Relaxed crystal structures

K2CO3 (C2/c), relaxed in r2SCAN0:
{"group": "C2/c", "cell": {"a": 5.565, "b": 9.972, "c": 6.749, "beta": 100.67}, "sites": [["K", "4a", 0, 0, 0], ["K", "4e", 0, 0.3348, 0.25], ["C", "4e", 0, 0.6683, 0.25], ["O", "4e", 0, 0.7967, 0.25], ["O", "8f", 0.1715, 0.3955, 0.688]]}

Li2CO3 (C2/c), relaxed in r2SCAN0:
{"group": "C2/c", "cell": {"a": 8.258, "b": 4.938, "c": 6.104, "beta": 114.16}, "sites": [["Li", "8f", 0.1971, 0.4473, 0.8368], ["C", "4e", 0, 0.0663, 0.25], ["O", "4e", 0, 0.3218, 0.25], ["O", "8f", 0.1465, 0.9359, 0.3134]]}

Li2CO3 (Cmc21), relaxed in r2SCAN0:
{"group": "Cmc2_1", "cell": {"a": 8.355, "b": 4.872, "c": 5.432}, "sites": [["Li", "8b", 0.1673, 0.3385, 0], ["C", "4a", 0, 0.1631, 0.3919], ["O", "8b", 0.1325, 0.2965, 0.3763], ["O", "4a", 0, 0.0937, 0.915]]}

Li2CO3 (Cm), relaxed in r2SCAN0:
{"group": "Cm", "cell": {"a": 4.943, "b": 8.294, "c": 3.082, "beta": 119.63}, "sites": [["Li", "4b", 0.584, 0.1667, 0.23], ["C", "2a", 0.016, 0, 0.0232], ["O", "2a", 0.2897, 0, 0.0978], ["O", "4b", 0.871, 0.1334, 0.9772]]}

Li2CO3 (Cc), relaxed in r2SCAN0:
{"group": "Cc", "cell": {"a": 8.53, "b": 4.877, "c": 5.94, "beta": 117.94}, "sites": [["Li", "4a", 0.369, 0.084, 0.109], ["Li", "4a", 0.7106, 0.077, 0.1304], ["C", "4a", 0.0123, 0.0847, 0.0346], ["O", "4a", 0.1518, 0.9524, 0.0861], ["O", "4a", 0.8707, 0.9585, 1.002], ["O", "4a", 1.0073, 0.3461, 1.0084]]}

Li2CO3 (Cmc21), relaxed in r2SCAN0:
{"group": "Cmc2_1", "cell": {"a": 8.34, "b": 5.738, "c": 4.724}, "sites": [["Li", "8b", 0.1714, 0.3294, 0], ["C", "4a", 0, 0.2792, 0.528], ["O", "8b", 0.133, 0.3247, 0.4021], ["O", "4a", 0, 0.2028, 0.7781]]}

Li2CO3 (Cc), relaxed in r2SCAN0:
{"group": "Cc", "cell": {"a": 9.978, "b": 4.839, "c": 5.763, "beta": 130.16}, "sites": [["Li", "4a", 0.375, 0.1032, 0.125], ["Li", "4a", 0.7091, 0.0485, 0.0753], ["C", "4a", 0.0184, 0.1278, 0.1694], ["O", "4a", 0.1551, 0.0619, 0.4322], ["O", "4a", 0.8861, 0.967, 0.0097], ["O", "4a", 0.009, 0.3733, 0.0696]]}
